Relaxed structures from a DFT study of these cases:
- a single W adatom on bare cubic TaN(100), distorted
- a 2-atom W cluster on bare cubic TaN(100), distorted
- a 3-atom W cluster on bare cubic TaN(100), distorted
- a 4-atom W cluster on bare cubic TaN(100), distorted
- a 5-atom W cluster on bare cubic TaN(100), distorted
- a 6-atom W cluster on bare cubic TaN(100), distorted

They can include metastable forms and reference structures, such as a clean host or a free molecule. Learned potentials proposed many of the starting structures, and made any amorphous part.

A slab (N48Ta48W5), relaxed in PBEsol with the first 32 atoms held:
101
Lattice="12.4087 0 0 0 12.4087 0 0 0 23.4" pbc="T T F"
N 0 0 2
N 3.102 0 2
N 6.204 0 2
N 9.307 0 2
Ta 1.551 1.551 2
Ta 4.653 1.551 2
Ta 7.755 1.551 2
Ta 10.858 1.551 2
N 0 3.102 2
N 3.102 3.102 2
N 6.204 3.102 2
N 9.307 3.102 2
Ta 1.551 4.653 2
Ta 4.653 4.653 2
Ta 7.755 4.653 2
Ta 10.858 4.653 2
N 0 6.204 2
N 3.102 6.204 2
N 6.204 6.204 2
N 9.307 6.204 2
Ta 1.551 7.755 2
Ta 4.653 7.755 2
Ta 7.755 7.755 2
Ta 10.858 7.755 2
N 0 9.306 2
N 3.102 9.306 2
N 6.204 9.306 2
N 9.307 9.306 2
Ta 1.551 10.858 2
Ta 4.653 10.858 2
Ta 7.755 10.858 2
Ta 10.858 10.858 2
N 10.72 4.604 4.048
Ta 3.166 0.09 4.128
N 1.446 1.468 4.087
N 4.834 1.589 4.095
N 7.569 1.567 4.105
Ta 9.304 2.934 4.113
Ta 3.087 2.968 4.15
Ta 6.182 3.295 4.136
N 4.48 4.649 4.147
N 7.897 4.686 4.075
Ta 0.013 6.022 4.096
Ta 9.312 6.386 4.1
N 1.361 7.716 4.118
N 7.614 7.767 4.11
Ta 9.299 9.181 4.133
N 4.487 10.774 4.119
N 1.747 10.86 4.105
N 7.922 10.873 4.091
N 10.696 10.878 4.104
Ta 9.298 0.158 4.159
N 10.987 1.5 4.212
Ta 0.015 3.136 4.247
N 1.685 4.621 4.161
Ta 3.108 6.327 4.158
N 4.796 7.821 4.151
N 11.024 7.766 4.154
Ta 3.077 9.119 4.18
Ta 0.012 9.407 4.207
Ta 6.227 9.434 4.184
Ta 0.015 12.264 4.175
Ta 6.194 12.299 4.195
Ta 6.171 6.144 4.296
Ta 7.745 1.401 6.23
Ta 1.61 1.523 6.235
Ta 4.712 1.484 6.169
Ta 10.807 4.685 6.168
N 12.399 6.234 6.225
N 9.364 6.324 6.209
Ta 1.565 7.83 6.245
Ta 1.531 10.836 6.192
Ta 4.732 10.917 6.199
Ta 7.713 10.857 6.183
Ta 10.925 10.877 6.193
N 9.315 3.008 6.271
Ta 7.618 4.584 6.28
N 2.85 6.106 6.272
Ta 10.91 8.001 6.315
N 9.384 0.028 6.387
N 6.151 3.043 6.355
N 3.173 3.115 6.395
Ta 4.653 4.76 6.366
Ta 4.738 7.677 6.41
Ta 7.697 7.719 6.368
N 3.167 9.303 6.437
N 9.281 9.385 6.413
Ta 11.169 1.768 6.512
Ta 1.368 4.407 6.452
N 6.18 9.335 6.478
N 0.011 12.398 6.463
N 3.119 12.365 6.466
N 0.06 9.388 6.617
N 6.216 12.4 6.667
N 0.564 2.569 7.579
N 4.941 6.216 7.791
W 9.283 3.543 8.228
W 9.52 6.008 8.188
W 6.796 6.061 8.172
W 12.068 6.251 8.189
W 11.763 3.791 8.489

A slab (N48Ta48W5, net moment 2.2 μB), relaxed in r2SCAN+rVV10 with the first 32 atoms held:
101
Lattice="12.4087 0 0 0 12.4087 0 0 0 23.4" pbc="T T F"
N 0 0 2
N 3.102 0 2
N 6.204 0 2
N 9.307 0 2
Ta 1.551 1.551 2
Ta 4.653 1.551 2
Ta 7.755 1.551 2
Ta 10.858 1.551 2
N 0 3.102 2
N 3.102 3.102 2
N 6.204 3.102 2
N 9.307 3.102 2
Ta 1.551 4.653 2
Ta 4.653 4.653 2
Ta 7.755 4.653 2
Ta 10.858 4.653 2
N 0 6.204 2
N 3.102 6.204 2
N 6.204 6.204 2
N 9.307 6.204 2
Ta 1.551 7.755 2
Ta 4.653 7.755 2
Ta 7.755 7.755 2
Ta 10.858 7.755 2
N 0 9.306 2
N 3.102 9.306 2
N 6.204 9.306 2
N 9.307 9.306 2
Ta 1.551 10.858 2
Ta 4.653 10.858 2
Ta 7.755 10.858 2
Ta 10.858 10.858 2
Ta 2.912 0.007 4.136
N 4.627 1.376 4.109
N 10.834 1.373 4.123
N 1.551 1.729 4.111
N 7.768 1.735 4.123
Ta 3.277 3.11 4.129
Ta 9.459 3.113 4.128
N 10.855 4.824 4.141
Ta 0.208 6.194 4.085
Ta 2.914 6.197 4.118
Ta 9.133 6.198 4.1
N 4.653 7.574 4.139
N 10.871 7.633 4.054
Ta 3.303 9.316 4.134
Ta 9.455 9.346 4.11
Ta 12.291 9.363 4.099
N 4.632 11.051 4.111
Ta 9.141 12.382 4.138
Ta 6.316 0.01 4.245
Ta 6.063 3.116 4.237
Ta 12.273 3.114 4.25
N 1.568 4.479 4.202
N 7.765 4.489 4.199
N 4.639 4.835 4.153
N 1.571 7.92 4.195
N 7.749 7.914 4.175
Ta 6.082 9.301 4.232
N 1.596 10.694 4.184
N 7.739 10.686 4.175
N 10.837 11.032 4.215
Ta 6.328 6.189 4.291
Ta 0.117 12.393 4.268
Ta 1.502 1.472 6.222
Ta 4.773 1.534 6.216
Ta 7.69 1.479 6.23
Ta 10.928 1.634 6.223
N 0.042 6.274 6.181
Ta 10.836 7.741 6.225
N -0.001 9.263 6.249
N 9.27 9.343 6.242
Ta 4.751 10.907 6.214
N 3.118 3.028 6.344
Ta 10.954 4.526 6.334
Ta 4.704 4.596 6.292
N 3.087 6.207 6.265
N 9.341 6.161 6.266
Ta 4.734 7.797 6.265
Ta 7.637 10.972 6.319
N 3.11 0 6.432
N 9.319 0.027 6.411
N 9.305 3.095 6.384
Ta 7.653 4.765 6.382
Ta 7.616 7.672 6.394
N 3.173 9.427 6.351
Ta 1.432 10.92 6.365
Ta 10.983 10.978 6.423
Ta 1.523 4.561 6.509
Ta 1.726 7.925 6.528
N 0.073 3.015 6.634
N 6.263 3.108 6.625
N 6.242 9.324 6.595
N 12.367 0.103 6.709
N 6.065 6.195 6.693
N 6.175 0.034 6.816
W 2.567 6.153 8.243
W 12.396 6.425 8.179
W 12.064 8.965 8.244
W 9.538 9.064 8.219
W 9.673 6.573 8.256

A slab (N48Ta48W5), relaxed in RPBE with the first 32 atoms held:
101
Lattice="12.4087 0 0 0 12.4087 0 0 0 23.4" pbc="T T F"
N 0 0 2
N 3.102 0 2
N 6.204 0 2
N 9.307 0 2
Ta 1.551 1.551 2
Ta 4.653 1.551 2
Ta 7.755 1.551 2
Ta 10.858 1.551 2
N 0 3.102 2
N 3.102 3.102 2
N 6.204 3.102 2
N 9.307 3.102 2
Ta 1.551 4.653 2
Ta 4.653 4.653 2
Ta 7.755 4.653 2
Ta 10.858 4.653 2
N 0 6.204 2
N 3.102 6.204 2
N 6.204 6.204 2
N 9.307 6.204 2
Ta 1.551 7.755 2
Ta 4.653 7.755 2
Ta 7.755 7.755 2
Ta 10.858 7.755 2
N 0 9.306 2
N 3.102 9.306 2
N 6.204 9.306 2
N 9.307 9.306 2
Ta 1.551 10.858 2
Ta 4.653 10.858 2
Ta 7.755 10.858 2
Ta 10.858 10.858 2
Ta 0.172 6.195 4.126
Ta 2.937 6.205 4.148
Ta 9.149 6.196 4.147
N 10.865 7.632 4.103
Ta 9.426 9.337 4.132
Ta 12.313 9.343 4.143
Ta 2.962 0.005 4.182
N 4.651 1.396 4.152
N 10.852 1.391 4.159
N 1.539 1.702 4.157
N 7.755 1.713 4.168
Ta 3.244 3.101 4.173
Ta 9.43 3.107 4.174
N 1.562 4.496 4.247
N 7.76 4.505 4.23
N 4.631 4.818 4.199
N 10.854 4.812 4.184
N 4.656 7.595 4.171
N 1.564 7.911 4.244
N 7.755 7.893 4.244
Ta 3.269 9.324 4.177
N 1.58 10.715 4.215
N 7.743 10.704 4.205
N 4.656 11.027 4.161
N 10.854 10.999 4.245
Ta 9.18 12.384 4.218
Ta 6.315 0.004 4.284
Ta 6.082 3.124 4.27
Ta 12.284 3.116 4.291
Ta 6.31 6.189 4.348
Ta 6.11 9.3 4.283
Ta 0.104 12.388 4.323
Ta 1.5 1.484 6.317
Ta 4.759 1.532 6.3
Ta 7.71 1.499 6.32
Ta 10.918 1.575 6.311
N 3.095 6.204 6.34
N 0.045 6.257 6.264
Ta 10.833 7.746 6.303
N 9.276 9.341 6.327
Ta 4.74 10.906 6.306
Ta 10.919 4.521 6.422
Ta 4.706 4.602 6.39
N 9.324 6.17 6.362
Ta 4.72 7.801 6.355
N 12.4 9.3 6.358
Ta 1.475 10.936 6.434
Ta 7.668 10.95 6.416
N 3.121 3.022 6.452
N 9.299 3.086 6.495
Ta 7.67 4.733 6.473
Ta 7.615 7.707 6.492
N 3.17 9.427 6.454
Ta 10.918 11.001 6.482
N 3.119 0.008 6.568
N 9.308 0.041 6.591
Ta 1.548 4.552 6.584
Ta 1.717 7.91 6.606
N 0.043 3.022 6.726
N 6.219 9.336 6.737
N 6.246 3.098 6.758
N 6.091 6.195 6.793
N 6.191 0.027 6.914
N 12.393 0.072 6.862
W 12.381 6.423 8.291
W 9.525 9.087 8.349
W 2.588 6.152 8.356
W 9.659 6.57 8.376
W 12.062 8.967 8.377

A slab (N48Ta48W5, net moment 0.5 μB), relaxed in r2SCAN+rVV10 with the first 32 atoms held:
101
Lattice="12.4087 0 0 0 12.4087 0 0 0 23.4" pbc="T T F"
N 0 0 2
N 3.102 0 2
N 6.204 0 2
N 9.307 0 2
Ta 1.551 1.551 2
Ta 4.653 1.551 2
Ta 7.755 1.551 2
Ta 10.858 1.551 2
N 0 3.102 2
N 3.102 3.102 2
N 6.204 3.102 2
N 9.307 3.102 2
Ta 1.551 4.653 2
Ta 4.653 4.653 2
Ta 7.755 4.653 2
Ta 10.858 4.653 2
N 0 6.204 2
N 3.102 6.204 2
N 6.204 6.204 2
N 9.307 6.204 2
Ta 1.551 7.755 2
Ta 4.653 7.755 2
Ta 7.755 7.755 2
Ta 10.858 7.755 2
N 0 9.306 2
N 3.102 9.306 2
N 6.204 9.306 2
N 9.307 9.306 2
Ta 1.551 10.858 2
Ta 4.653 10.858 2
Ta 7.755 10.858 2
Ta 10.858 10.858 2
N 4.67 1.373 4.128
N 10.867 1.398 4.13
N 1.555 1.735 4.096
N 7.744 1.692 4.063
Ta 6.017 3.131 4.124
Ta 9.475 3.122 4.114
N 1.577 4.479 4.12
N 7.758 4.491 4.142
Ta 2.923 6.212 4.146
Ta 9.155 6.194 4.124
N 4.646 7.565 4.13
N 10.857 7.577 4.146
N 1.557 7.946 4.098
N 7.773 7.921 4.114
Ta 9.483 9.316 4.116
N 1.583 10.668 4.143
Ta 6.377 12.341 4.099
Ta 2.927 12.404 4.149
Ta 9.146 12.379 4.142
Ta 0.139 -0.001 4.207
Ta 3.302 3.105 4.15
N 4.611 4.842 4.183
N 10.855 4.834 4.179
Ta 0.14 6.2 4.214
Ta 3.289 9.286 4.157
Ta 6.076 9.312 4.241
N 7.802 10.653 4.179
N 4.609 11.015 4.16
N 10.867 11.032 4.151
Ta 12.273 3.13 4.262
Ta 6.312 6.183 4.274
Ta 12.296 9.304 4.265
N 6.155 0.068 6.204
Ta 1.481 1.579 6.195
N 6.226 3.045 6.225
N 9.283 3.128 6.23
Ta 1.517 4.669 6.208
Ta 7.69 7.665 6.217
Ta 1.473 7.787 6.209
Ta 4.684 7.818 6.224
Ta 10.959 7.832 6.239
Ta 1.492 10.84 6.226
Ta 7.769 1.523 6.269
Ta 10.984 10.735 6.313
N 9.368 12.365 6.257
Ta 4.514 1.581 6.391
Ta 11.035 1.636 6.356
N 3.071 3.153 6.401
Ta 10.965 4.559 6.381
Ta 4.795 4.678 6.435
Ta 7.668 4.775 6.358
N 3.094 6.21 6.42
N 9.324 6.227 6.367
N 9.307 9.277 6.37
Ta 4.787 10.818 6.37
Ta 7.629 10.773 6.422
N 3.056 12.403 6.391
N 3.112 9.325 6.471
N 12.405 12.407 6.544
N 12.383 6.203 6.592
N 6.242 9.206 6.629
N 0.123 3.134 6.708
N 6.127 6.293 6.67
N 0.07 9.289 6.783
W 6.432 0.241 8.239
W 9.108 0.283 8.261
W 6.436 2.865 8.255
W 9.072 2.865 8.257
W 7.775 1.52 9.981

A slab (N48Ta48W5), relaxed in RPBE with the first 32 atoms held:
101
Lattice="12.4087 0 0 0 12.4087 0 0 0 23.4" pbc="T T F"
N 0 0 2
N 3.102 0 2
N 6.204 0 2
N 9.307 0 2
Ta 1.551 1.551 2
Ta 4.653 1.551 2
Ta 7.755 1.551 2
Ta 10.858 1.551 2
N 0 3.102 2
N 3.102 3.102 2
N 6.204 3.102 2
N 9.307 3.102 2
Ta 1.551 4.653 2
Ta 4.653 4.653 2
Ta 7.755 4.653 2
Ta 10.858 4.653 2
N 0 6.204 2
N 3.102 6.204 2
N 6.204 6.204 2
N 9.307 6.204 2
Ta 1.551 7.755 2
Ta 4.653 7.755 2
Ta 7.755 7.755 2
Ta 10.858 7.755 2
N 0 9.306 2
N 3.102 9.306 2
N 6.204 9.306 2
N 9.307 9.306 2
Ta 1.551 10.858 2
Ta 4.653 10.858 2
Ta 7.755 10.858 2
Ta 10.858 10.858 2
N 1.547 1.702 4.148
N 7.746 1.694 4.112
N 4.663 1.383 4.187
N 10.854 1.4 4.187
Ta 3.26 3.097 4.236
Ta 6.042 3.122 4.171
Ta 9.454 3.113 4.167
N 1.565 4.48 4.157
N 7.753 4.497 4.192
N 4.62 4.821 4.189
N 10.854 4.811 4.212
Ta 0.125 6.188 4.238
Ta 2.947 6.204 4.186
Ta 9.171 6.189 4.176
N 4.641 7.581 4.168
N 10.859 7.584 4.169
N 1.545 7.916 4.153
N 7.759 7.903 4.15
Ta 3.241 9.289 4.225
Ta 9.444 9.313 4.19
N 1.556 10.68 4.166
N 7.768 10.676 4.211
N 4.638 10.998 4.185
N 10.859 11.008 4.191
Ta 0.107 12.397 4.243
Ta 2.964 12.39 4.201
Ta 6.349 12.368 4.154
Ta 9.161 12.382 4.168
Ta 12.276 3.111 4.298
Ta 6.31 6.179 4.298
Ta 6.083 9.312 4.292
Ta 12.296 9.299 4.293
Ta 1.52 1.578 6.287
N 6.226 3.069 6.325
N 9.29 3.113 6.322
Ta 1.518 4.659 6.289
Ta 7.687 7.705 6.296
Ta 1.486 7.797 6.302
Ta 4.671 7.785 6.306
Ta 10.925 7.814 6.306
Ta 1.509 10.82 6.301
N 6.157 12.401 6.316
N 9.361 12.365 6.325
Ta 7.758 1.512 6.357
Ta 10.943 4.577 6.448
Ta 4.678 10.793 6.426
Ta 10.952 10.762 6.404
Ta 4.527 1.573 6.471
Ta 11.018 1.603 6.455
Ta 4.7 4.626 6.469
Ta 7.704 4.778 6.457
N 3.08 6.209 6.54
N 9.329 6.227 6.475
N 9.305 9.257 6.534
Ta 7.697 10.73 6.494
N 3.056 12.383 6.52
N 3.055 3.14 6.586
N 0.026 12.394 6.639
N 12.394 6.207 6.684
N 6.136 6.25 6.718
N 6.203 9.232 6.745
N 3.091 9.291 6.654
N 0.099 3.121 6.795
N 0.035 9.288 6.888
W 6.425 0.22 8.377
W 9.1 0.23 8.38
W 6.432 2.853 8.384
W 9.066 2.859 8.386
W 7.783 1.495 10.137

A slab (N48Ta48W6), relaxed in PBEsol with the first 32 atoms held:
102
Lattice="12.4087 0 0 0 12.4087 0 0 0 23.4" pbc="T T F"
N 0 0 2
N 3.102 0 2
N 6.204 0 2
N 9.307 0 2
Ta 1.551 1.551 2
Ta 4.653 1.551 2
Ta 7.755 1.551 2
Ta 10.858 1.551 2
N 0 3.102 2
N 3.102 3.102 2
N 6.204 3.102 2
N 9.307 3.102 2
Ta 1.551 4.653 2
Ta 4.653 4.653 2
Ta 7.755 4.653 2
Ta 10.858 4.653 2
N 0 6.204 2
N 3.102 6.204 2
N 6.204 6.204 2
N 9.307 6.204 2
Ta 1.551 7.755 2
Ta 4.653 7.755 2
Ta 7.755 7.755 2
Ta 10.858 7.755 2
N 0 9.306 2
N 3.102 9.306 2
N 6.204 9.306 2
N 9.307 9.306 2
Ta 1.551 10.858 2
Ta 4.653 10.858 2
Ta 7.755 10.858 2
Ta 10.858 10.858 2
N 4.65 1.377 4.069
N 10.868 1.397 4.12
N 1.567 1.69 4.137
N 7.745 1.713 4.141
Ta 3.24 3.102 4.058
Ta 6.067 3.102 4.067
N 1.567 4.514 4.137
N 7.745 4.491 4.141
N 4.65 4.827 4.069
N 10.869 4.807 4.12
Ta 6.358 6.221 4.141
N 10.848 7.584 4.119
N 1.549 7.926 4.132
N 7.787 7.912 4.139
N 1.55 10.687 4.132
N 7.786 10.7 4.139
N 10.848 11.029 4.119
Ta 6.358 12.391 4.141
Ta 9.155 0.009 4.173
Ta 9.434 3.102 4.193
Ta 12.311 3.102 4.209
Ta 0.135 6.215 4.201
Ta 2.969 6.228 4.157
Ta 9.155 6.195 4.172
N 4.667 7.611 4.183
Ta 3.247 9.306 4.163
Ta 6.096 9.306 4.248
Ta 9.46 9.306 4.152
Ta 12.28 9.306 4.177
N 4.667 11.001 4.184
Ta 0.135 12.398 4.201
Ta 2.969 12.384 4.157
Ta 10.876 1.55 6.217
Ta 4.669 1.61 6.208
N 2.998 3.102 6.179
Ta 4.67 4.595 6.208
Ta 10.876 4.654 6.216
Ta 10.9 7.755 6.208
Ta 10.9 10.857 6.208
N 6.23 0.025 6.283
Ta 1.413 1.482 6.315
Ta 7.891 1.579 6.312
N 6.295 3.102 6.255
Ta 7.891 4.625 6.313
Ta 1.413 4.722 6.315
N 6.23 6.18 6.283
Ta 1.477 7.733 6.268
Ta 7.735 7.815 6.294
Ta 7.735 10.797 6.294
Ta 1.477 10.88 6.268
N 3.114 6.22 6.355
Ta 4.697 7.864 6.378
N 3.075 9.306 6.436
Ta 4.697 10.749 6.379
N 3.114 12.393 6.355
N 12.395 3.102 6.534
N 9.333 6.25 6.457
N 9.338 9.306 6.487
N 9.333 12.362 6.457
N 9.386 3.102 6.568
N 12.335 6.23 6.603
N 0.004 9.306 6.573
N 6.249 9.306 6.638
N 12.335 12.383 6.603
W 6.008 0.398 8.24
W 3.231 3.102 8.152
W 5.754 3.102 8.238
W 6.008 5.805 8.24
W 3.549 0.496 8.297
W 3.549 5.708 8.297

A slab (N48Ta48W6), relaxed in PBEsol with the first 32 atoms held:
102
Lattice="12.4087 0 0 0 12.4087 0 0 0 23.4" pbc="T T F"
N 0 0 2
N 3.102 0 2
N 6.204 0 2
N 9.307 0 2
Ta 1.551 1.551 2
Ta 4.653 1.551 2
Ta 7.755 1.551 2
Ta 10.858 1.551 2
N 0 3.102 2
N 3.102 3.102 2
N 6.204 3.102 2
N 9.307 3.102 2
Ta 1.551 4.653 2
Ta 4.653 4.653 2
Ta 7.755 4.653 2
Ta 10.858 4.653 2
N 0 6.204 2
N 3.102 6.204 2
N 6.204 6.204 2
N 9.307 6.204 2
Ta 1.551 7.755 2
Ta 4.653 7.755 2
Ta 7.755 7.755 2
Ta 10.858 7.755 2
N 0 9.306 2
N 3.102 9.306 2
N 6.204 9.306 2
N 9.307 9.306 2
Ta 1.551 10.858 2
Ta 4.653 10.858 2
Ta 7.755 10.858 2
Ta 10.858 10.858 2
Ta 0.148 0.029 4.103
Ta 2.954 0.03 4.103
N 4.654 1.397 4.135
N 10.855 1.396 4.134
N 7.757 1.735 4.125
N 7.757 4.469 4.125
N 4.654 4.808 4.135
N 10.855 4.808 4.134
Ta 0.148 6.175 4.103
Ta 2.954 6.174 4.103
N 4.661 7.585 4.146
N 10.849 7.585 4.147
N 1.551 7.903 4.057
N 7.754 7.909 4.113
Ta 3.29 9.306 4.077
Ta 12.221 9.306 4.077
N 1.551 10.71 4.057
N 7.755 10.704 4.113
N 4.662 11.028 4.146
N 10.849 11.027 4.147
Ta 6.34 0.018 4.169
Ta 9.169 0.018 4.168
Ta 3.208 3.102 4.196
Ta 6.067 3.102 4.218
Ta 9.447 3.102 4.216
Ta 12.303 3.102 4.2
Ta 6.34 6.186 4.169
Ta 9.169 6.186 4.168
Ta 6.069 9.306 4.213
Ta 9.441 9.306 4.213
N 1.551 1.7 4.26
N 1.551 4.504 4.259
Ta 7.75 1.575 6.218
Ta 7.75 4.629 6.218
Ta 1.552 7.771 6.212
Ta 7.755 7.774 6.208
N 3.125 9.306 6.198
N 12.386 9.307 6.197
Ta 1.552 10.842 6.212
Ta 7.755 10.838 6.208
Ta 4.699 1.627 6.277
Ta 10.823 1.626 6.276
Ta 4.7 4.578 6.277
Ta 10.823 4.579 6.276
N 3.138 6.217 6.268
N 12.371 6.224 6.269
Ta 4.782 7.812 6.317
Ta 10.726 7.813 6.317
Ta 4.781 10.801 6.317
Ta 10.725 10.8 6.317
N 3.138 12.396 6.269
N 12.371 12.389 6.268
N 6.219 0.009 6.485
N 9.291 0.013 6.479
Ta 1.546 1.615 6.515
N 3.102 3.102 6.519
N 12.407 3.102 6.533
Ta 1.546 4.589 6.514
N 6.219 6.195 6.485
N 9.291 6.191 6.479
N 6.239 3.102 6.64
N 9.276 3.102 6.624
N 6.293 9.306 6.613
N 9.213 9.306 6.613
W 0.311 6.573 8.23
W 2.793 6.57 8.23
W 0.29 9.307 8.173
W 2.808 9.305 8.174
W 0.31 12.04 8.23
W 2.792 12.042 8.23

A slab (N48Ta48W6), relaxed in PBEsol with the first 32 atoms held:
102
Lattice="12.4087 0 0 0 12.4087 0 0 0 23.4" pbc="T T F"
N 0 0 2
N 3.102 0 2
N 6.204 0 2
N 9.307 0 2
Ta 1.551 1.551 2
Ta 4.653 1.551 2
Ta 7.755 1.551 2
Ta 10.858 1.551 2
N 0 3.102 2
N 3.102 3.102 2
N 6.204 3.102 2
N 9.307 3.102 2
Ta 1.551 4.653 2
Ta 4.653 4.653 2
Ta 7.755 4.653 2
Ta 10.858 4.653 2
N 0 6.204 2
N 3.102 6.204 2
N 6.204 6.204 2
N 9.307 6.204 2
Ta 1.551 7.755 2
Ta 4.653 7.755 2
Ta 7.755 7.755 2
Ta 10.858 7.755 2
N 0 9.306 2
N 3.102 9.306 2
N 6.204 9.306 2
N 9.307 9.306 2
Ta 1.551 10.858 2
Ta 4.653 10.858 2
Ta 7.755 10.858 2
Ta 10.858 10.858 2
N 4.666 1.368 4.107
N 10.837 1.37 4.11
N 1.555 1.707 4.111
N 7.758 1.71 4.099
N 7.756 4.471 4.121
N 4.652 4.8 4.136
N 10.857 4.799 4.132
Ta 0.159 6.173 4.127
Ta 2.943 6.172 4.128
N 4.644 7.586 4.128
N 10.867 7.585 4.128
N 1.55 7.902 4.067
N 7.754 7.904 4.102
Ta 3.263 9.319 4.101
Ta 12.246 9.32 4.102
N 1.55 10.701 4.14
N 7.755 10.677 4.116
N 4.658 11.021 4.146
N 10.848 11.023 4.142
Ta 3.236 3.093 4.18
Ta 6.072 3.092 4.198
Ta 9.447 3.092 4.183
Ta 12.279 3.094 4.197
N 1.554 4.461 4.158
Ta 6.325 6.188 4.177
Ta 9.179 6.184 4.171
Ta 6.058 9.305 4.202
Ta 9.454 9.306 4.196
Ta 0.132 12.395 4.19
Ta 2.963 12.396 4.171
Ta 6.344 12.389 4.171
Ta 9.159 12.391 4.16
Ta 1.527 1.55 6.205
Ta 7.731 1.549 6.189
Ta 4.668 1.582 6.196
Ta 10.878 1.576 6.199
Ta 7.744 4.624 6.207
Ta 1.555 7.744 6.248
Ta 7.755 7.742 6.191
N 0.035 9.319 6.201
N 3.067 9.331 6.199
Ta 7.749 10.855 6.194
Ta 4.73 4.57 6.279
Ta 10.811 4.574 6.278
N 3.163 6.141 6.258
N 12.345 6.158 6.259
Ta 4.799 7.775 6.312
Ta 10.712 7.777 6.313
Ta 4.741 10.757 6.336
Ta 10.784 10.757 6.336
Ta 1.541 11.046 6.322
N 3.15 0.033 6.435
Ta 1.535 4.563 6.37
N 12.344 0.024 6.476
N 3.11 3.075 6.496
N 12.4 3.076 6.547
N 6.233 6.175 6.503
N 9.277 6.165 6.481
N 6.301 9.298 6.537
N 9.213 9.306 6.521
N 6.195 12.392 6.517
N 9.306 12.4 6.48
N 6.237 3.066 6.608
N 9.282 3.063 6.555
W 0.137 9.051 8.226
W 2.97 9.05 8.224
W 0.25 6.534 8.27
W 2.853 6.531 8.268
W 1.558 9.98 10
W 1.555 7.668 10.251

A slab (N48Ta48W6), relaxed in PBEsol with the first 32 atoms held:
102
Lattice="12.4087 0 0 0 12.4087 0 0 0 23.4" pbc="T T F"
N 0 0 2
N 3.102 0 2
N 6.204 0 2
N 9.307 0 2
Ta 1.551 1.551 2
Ta 4.653 1.551 2
Ta 7.755 1.551 2
Ta 10.858 1.551 2
N 0 3.102 2
N 3.102 3.102 2
N 6.204 3.102 2
N 9.307 3.102 2
Ta 1.551 4.653 2
Ta 4.653 4.653 2
Ta 7.755 4.653 2
Ta 10.858 4.653 2
N 0 6.204 2
N 3.102 6.204 2
N 6.204 6.204 2
N 9.307 6.204 2
Ta 1.551 7.755 2
Ta 4.653 7.755 2
Ta 7.755 7.755 2
Ta 10.858 7.755 2
N 0 9.306 2
N 3.102 9.306 2
N 6.204 9.306 2
N 9.307 9.306 2
Ta 1.551 10.858 2
Ta 4.653 10.858 2
Ta 7.755 10.858 2
Ta 10.858 10.858 2
Ta 2.936 0.012 4.115
Ta 6.375 0.021 4.11
Ta 9.123 0.02 4.116
N 4.64 1.401 4.131
N 10.839 1.383 4.147
Ta 9.448 3.089 4.136
N 1.539 4.476 4.116
N 7.76 4.492 4.101
N 4.623 4.826 4.104
N 10.84 4.81 4.109
Ta 9.147 6.203 4.14
N 10.85 7.573 4.12
N 1.537 7.915 4.139
N 7.758 7.903 4.149
Ta 3.243 9.286 4.142
Ta 6.057 9.284 4.107
Ta 9.454 9.279 4.136
N 4.644 11.005 4.063
N 10.835 11.016 4.115
Ta 0.113 0.011 4.238
N 1.54 1.711 4.158
N 7.746 1.729 4.178
Ta 3.229 3.098 4.151
Ta 6.053 3.102 4.192
Ta 12.272 3.079 4.213
Ta 0.118 6.192 4.201
Ta 2.943 6.217 4.155
Ta 6.313 6.216 4.212
N 4.63 7.585 4.162
Ta 12.296 9.308 4.206
N 1.54 10.706 4.151
N 7.755 10.707 4.168
N 3.098 0.028 6.236
Ta 4.679 4.62 6.193
Ta 10.93 4.643 6.196
Ta 1.503 4.677 6.204
Ta 7.704 4.704 6.188
Ta 10.924 7.733 6.201
N 6.217 9.319 6.215
Ta 10.916 10.795 6.23
Ta 4.642 10.857 6.25
N 6.185 12.399 6.185
Ta 1.462 1.51 6.324
Ta 10.893 1.6 6.277
Ta 4.683 1.669 6.343
Ta 1.473 7.664 6.283
Ta 7.692 7.684 6.321
N 3.057 9.268 6.293
Ta 1.402 10.902 6.35
N 9.309 12.397 6.263
N 3.068 3.137 6.417
N 9.308 3.18 6.379
N 3.098 6.167 6.441
N 9.313 6.191 6.45
Ta 4.71 7.668 6.386
N 9.374 9.181 6.389
Ta 7.927 10.682 6.44
Ta 7.745 1.641 6.454
N 6.23 3.169 6.536
N 12.301 0.007 6.574
N 0.02 3.107 6.617
N 6.171 6.137 6.581
N 0.015 9.272 6.566
N 12.38 6.173 6.65
W 8.773 0.051 8.202
W 5.993 9.531 8.227
W 6.19 12.192 8.202
W 3.345 9.623 8.287
W 3.385 12.174 8.262
W 4.762 10.948 9.935
